Relaxed structures: I4/mmm ZrAl3(001) on Fm-3m TaN(100)

5 cells of ZrAl3(001) on 8 of TaN(100), with [120] along [001]; the film is strained by −1.7% and −1.7% in the plane and +1.1% along its normal. The learned potential PET-MAD placed the film on the substrate, for up to three pairs of terminations. DFT then relaxed up to 6 Å on each side of the interface, with the rest of the substrate held and the rest of the film rigid, and the same atoms of each slab alone.

The strained slab of I4/mmm ZrAl3(001) alone (60 Al and 20 Zr atoms), relaxed in r2SCAN+rVV10:
80
Lattice="6.2063 6.2063 0 -6.2063 6.2063 0 0 0 28.8" pbc="T T F"
Al -0.53 2.143 6.762
Al 4.435 4.626 6.762
Al 0.711 5.867 6.762
Al -3.013 7.108 6.762
Al 1.952 9.591 6.762
Zr 1.952 3.385 6.994
Zr -1.772 4.626 6.994
Zr -5.495 5.867 6.994
Zr 3.193 7.109 6.994
Zr -0.53 8.35 6.994
Al 1.331 1.523 8.971
Al -2.392 2.764 8.971
Al 0.09 4.005 8.971
Al -3.634 5.246 8.971
Al 2.573 5.247 8.971
Al -1.151 6.488 8.971
Al 5.055 6.488 8.971
Al 1.331 7.729 8.971
Al -2.392 8.97 8.971
Al 0.09 10.211 8.971
Zr 1.952 3.385 11.029
Zr -1.772 4.626 11.029
Zr -5.495 5.867 11.029
Zr 3.193 7.108 11.029
Zr -0.53 8.35 11.029
Al -0.53 2.143 11.145
Al 4.435 4.626 11.145
Al 0.711 5.867 11.145
Al -3.013 7.108 11.145
Al 1.952 9.591 11.145
Al 1.333 1.524 13.312
Al -2.391 2.765 13.312
Al 0.09 4.005 13.311
Al -3.634 5.247 13.311
Al 2.574 5.248 13.312
Al -1.15 6.489 13.312
Al 5.055 6.488 13.311
Al 1.331 7.729 13.311
Al -2.393 8.97 13.311
Al 0.091 10.213 13.312
Al 1.95 3.384 15.489
Al -1.774 4.625 15.489
Al -5.498 5.866 15.489
Al 3.191 7.108 15.489
Al -0.533 8.349 15.489
Zr -0.532 2.143 15.575
Zr 4.433 4.625 15.575
Zr 0.709 5.867 15.575
Zr -3.015 7.108 15.575
Zr 1.95 9.59 15.575
Al 1.327 1.521 17.627
Al -2.397 2.763 17.627
Al 0.085 4.005 17.629
Al -3.639 5.246 17.629
Al 2.568 5.245 17.627
Al -1.156 6.486 17.627
Al 5.05 6.487 17.629
Al 1.326 7.729 17.629
Al -2.398 8.97 17.629
Al 0.085 10.21 17.627
Zr -0.536 2.142 19.691
Zr 4.429 4.625 19.691
Zr 0.706 5.866 19.691
Zr -3.018 7.107 19.691
Zr 1.947 9.59 19.691
Al 1.946 3.383 19.776
Al -1.778 4.625 19.776
Al -5.502 5.866 19.776
Al 3.187 7.107 19.776
Al -0.537 8.348 19.776
Al 1.323 1.521 21.915
Al -2.4 2.762 21.915
Al 0.086 4.003 21.913
Al -3.637 5.245 21.913
Al 2.565 5.245 21.915
Al -1.159 6.486 21.915
Al 5.051 6.486 21.913
Al 1.328 7.727 21.913
Al -2.396 8.969 21.913
Al 0.082 10.21 21.915

The interface (60 Al, 48 N, 48 Ta and 20 Zr atoms), relaxed in r2SCAN+rVV10:
176
Lattice="6.2063 6.2063 0 -6.2063 6.2063 0 0 0 43.2" pbc="T T F"
N -0.277 3.003 7.111
N 2.826 3.003 7.111
N -3.381 6.106 7.111
N -0.277 6.106 7.111
N 2.826 6.106 7.111
N 5.929 6.106 7.111
N -0.277 9.209 7.111
N 2.826 9.209 7.111
Ta 1.272 1.448 7.472
Ta -1.831 4.551 7.472
Ta 1.272 4.551 7.472
Ta 4.376 4.551 7.472
Ta -1.831 7.654 7.472
Ta 1.272 7.654 7.472
Ta 4.376 7.654 7.472
Ta 1.272 10.757 7.472
Ta -0.238 3.025 9.397
Ta 2.865 3.025 9.397
Ta -3.341 6.128 9.397
Ta -0.238 6.128 9.397
Ta 2.865 6.128 9.397
Ta 5.969 6.128 9.397
Ta -0.238 9.231 9.397
Ta 2.865 9.231 9.397
N 1.314 1.476 9.648
N -1.789 4.58 9.648
N 1.314 4.58 9.648
N 4.418 4.579 9.648
N -1.789 7.683 9.648
N 1.314 7.683 9.648
N 4.418 7.683 9.648
N 1.314 10.786 9.648
N -0.301 3.01 11.652
N 2.802 3.01 11.652
N -3.404 6.114 11.652
N -0.301 6.114 11.652
N 2.802 6.114 11.652
N 5.905 6.114 11.652
N -0.301 9.217 11.652
N 2.802 9.217 11.652
Ta 1.259 1.462 11.863
Ta -1.844 4.565 11.863
Ta 1.259 4.565 11.863
Ta 4.362 4.565 11.863
Ta -1.844 7.668 11.863
Ta 1.259 7.668 11.863
Ta 4.362 7.668 11.863
Ta 1.259 10.771 11.863
Ta -0.437 3.022 13.914
Ta 2.986 3.02 13.904
Ta -3.535 6.119 13.915
Ta -0.083 6.109 13.87
Ta 2.679 6.096 13.911
Ta -0.411 9.226 13.894
Ta 2.991 9.22 13.897
Ta -0.08 12.309 13.879
N 1.277 1.649 13.977
N 4.406 4.744 13.975
N -1.814 4.76 13.97
N -1.8 7.488 13.977
N 4.402 7.472 13.97
N 1.299 7.839 13.998
N 1.281 4.382 14.051
N 1.303 10.598 14.06
Ta 1.244 1.345 16.119
N -0.222 3.014 16.123
Ta -1.849 4.449 16.107
Ta 4.349 4.431 16.115
N -3.272 6.141 16.088
N -0.365 6.086 16.13
N 2.937 6.142 16.076
N 5.832 6.072 16.14
Ta -1.81 7.775 16.128
Ta 4.389 7.77 16.116
N -0.22 9.218 16.101
N 2.732 2.956 16.155
Ta 1.313 4.629 16.235
Ta 1.258 7.559 16.157
N 2.748 9.172 16.154
Ta 1.295 10.829 16.255
N 1.158 1.464 18.229
N -1.777 4.509 18.215
N 4.413 4.482 18.227
N -1.833 7.69 18.2
N 4.345 7.683 18.182
N 1.13 4.37 18.338
Ta -3.523 5.983 18.292
Ta 2.697 6.007 18.284
N 1.156 7.716 18.258
Ta 2.747 3.031 18.395
Ta -0.164 6.026 18.392
Ta 5.965 6.019 18.384
Ta 2.733 9.319 18.405
N 1.077 10.581 18.367
Ta -0.38 2.927 18.962
Ta -0.396 9.127 19.078
Al -0.967 1.096 21.02
Al 1.454 2.34 21.049
Al -2.216 3.531 21.032
Al -0.963 7.177 21.019
Al 1.582 8.553 21.038
Al -2.342 9.723 21.026
Al 0.197 11.107 21.044
Al 0.212 4.76 21.064
Al -3.49 6.045 21.092
Al 2.719 6.026 21.083
Al -4.093 4.178 23.137
Al 4.584 5.433 23.128
Al 0.858 6.649 23.137
Al -2.876 7.905 23.134
Al -0.383 2.936 23.194
Zr -0.38 9.143 23.209
Zr 2.106 4.184 23.29
Zr -1.629 5.428 23.283
Zr -5.34 6.657 23.291
Zr 3.334 7.898 23.279
Al -1.001 1.065 25.331
Al 1.49 2.318 25.335
Al -2.254 3.554 25.331
Al 0.236 4.807 25.334
Al -3.483 6.041 25.331
Al 2.722 6.04 25.33
Al -1.006 7.295 25.316
Al 1.467 8.516 25.316
Al -2.229 9.767 25.315
Al 0.245 10.991 25.315
Zr 2.102 4.177 27.375
Zr -1.622 5.419 27.375
Zr -5.346 6.66 27.375
Zr 3.343 7.901 27.375
Zr -0.381 9.142 27.375
Al -0.382 2.936 27.465
Al -4.105 4.177 27.465
Al 4.583 5.418 27.465
Al 0.86 6.66 27.465
Al -2.864 7.901 27.465
Al -1.002 1.075 29.639
Al 1.482 2.317 29.639
Al -2.241 3.559 29.639
Al 0.239 4.799 29.639
Al -3.484 6.04 29.639
Al 2.724 6.041 29.639
Al -1 7.282 29.639
Al 1.481 8.523 29.639
Al -2.243 9.764 29.639
Al 0.241 11.006 29.639
Al 2.102 4.175 31.754
Al -1.622 5.416 31.754
Al -5.346 6.657 31.754
Al 3.343 7.899 31.754
Al -0.381 9.14 31.754
Zr -0.38 2.933 31.91
Zr -4.104 4.175 31.91
Zr 4.585 5.416 31.91
Zr 0.861 6.657 31.91
Zr -2.862 7.899 31.91
Al -1.002 1.073 33.946
Al 1.48 2.314 33.946
Al -2.244 3.555 33.946
Al 0.24 4.797 33.946
Al -3.484 6.038 33.946
Al 2.721 6.038 33.946
Al -1.003 7.279 33.946
Al 1.481 8.521 33.946
Al -2.243 9.762 33.946
Al 0.238 11.003 33.946
Zr -0.385 2.932 35.918
Zr -4.109 4.174 35.918
Zr 4.58 5.415 35.918
Zr 0.856 6.656 35.918
Zr -2.868 7.897 35.918
Al 2.098 4.176 36.066
Al -1.626 5.417 36.066
Al -5.35 6.658 36.066
Al 3.339 7.9 36.066
Al -0.385 9.141 36.066

The strained slab of I4/mmm ZrAl3(001) alone (60 Al and 20 Zr atoms), relaxed in r2SCAN+rVV10:
80
Lattice="6.2063 6.2063 0 -6.2063 6.2063 0 0 0 28.8" pbc="T T F"
Al -0.93 1.211 6.916
Al 1.552 2.452 6.917
Al -2.171 3.693 6.917
Al 0.311 4.935 6.916
Al -3.413 6.176 6.917
Al 2.793 6.176 6.917
Al -0.93 7.417 6.917
Al 1.552 8.659 6.917
Al -2.172 9.9 6.916
Al 0.311 11.141 6.917
Al -0.309 3.073 9.023
Al -4.033 4.315 9.023
Al 4.656 5.556 9.023
Al 0.932 6.797 9.023
Al -2.792 8.039 9.023
Zr 2.173 4.315 9.098
Zr -1.55 5.556 9.099
Zr -5.274 6.797 9.098
Zr 3.415 8.038 9.098
Zr -0.309 9.28 9.098
Al -0.929 1.211 11.175
Al 1.553 2.453 11.175
Al -2.171 3.694 11.175
Al 0.312 4.935 11.175
Al -3.412 6.176 11.175
Al 2.794 6.177 11.175
Al -0.93 7.418 11.175
Al 1.553 8.659 11.175
Al -2.171 9.9 11.175
Al 0.312 11.142 11.175
Zr 2.175 4.315 13.224
Zr -1.548 5.556 13.224
Zr -5.272 6.798 13.224
Zr 3.416 8.039 13.224
Zr -0.307 9.28 13.224
Al -0.308 3.074 13.313
Al -4.032 4.315 13.313
Al 4.657 5.556 13.313
Al 0.933 6.797 13.313
Al -2.79 8.039 13.313
Al -0.928 1.213 15.488
Al 1.556 2.455 15.488
Al -2.168 3.696 15.488
Al 0.313 4.936 15.488
Al -3.411 6.178 15.488
Al 2.797 6.179 15.488
Al -0.927 7.42 15.488
Al 1.554 8.66 15.488
Al -2.17 9.902 15.488
Al 0.315 11.144 15.488
Al 2.175 4.313 17.603
Al -1.549 5.554 17.603
Al -5.272 6.795 17.603
Al 3.416 8.036 17.603
Al -0.307 9.278 17.603
Zr -0.306 3.071 17.759
Zr -4.03 4.313 17.759
Zr 4.659 5.554 17.759
Zr 0.935 6.795 17.759
Zr -2.789 8.036 17.759
Al -0.928 1.211 19.795
Al 1.553 2.452 19.795
Al -2.171 3.693 19.795
Al 0.313 4.935 19.795
Al -3.41 6.176 19.795
Al 2.794 6.176 19.795
Al -0.929 7.417 19.795
Al 1.555 8.659 19.795
Al -2.169 9.9 19.795
Al 0.312 11.141 19.795
Zr -0.312 3.07 21.767
Zr -4.035 4.311 21.767
Zr 4.654 5.553 21.767
Zr 0.93 6.794 21.767
Zr -2.794 8.035 21.767
Al 2.172 4.314 21.916
Al -1.552 5.555 21.916
Al -5.276 6.796 21.916
Al 3.413 8.037 21.916
Al -0.311 9.279 21.916
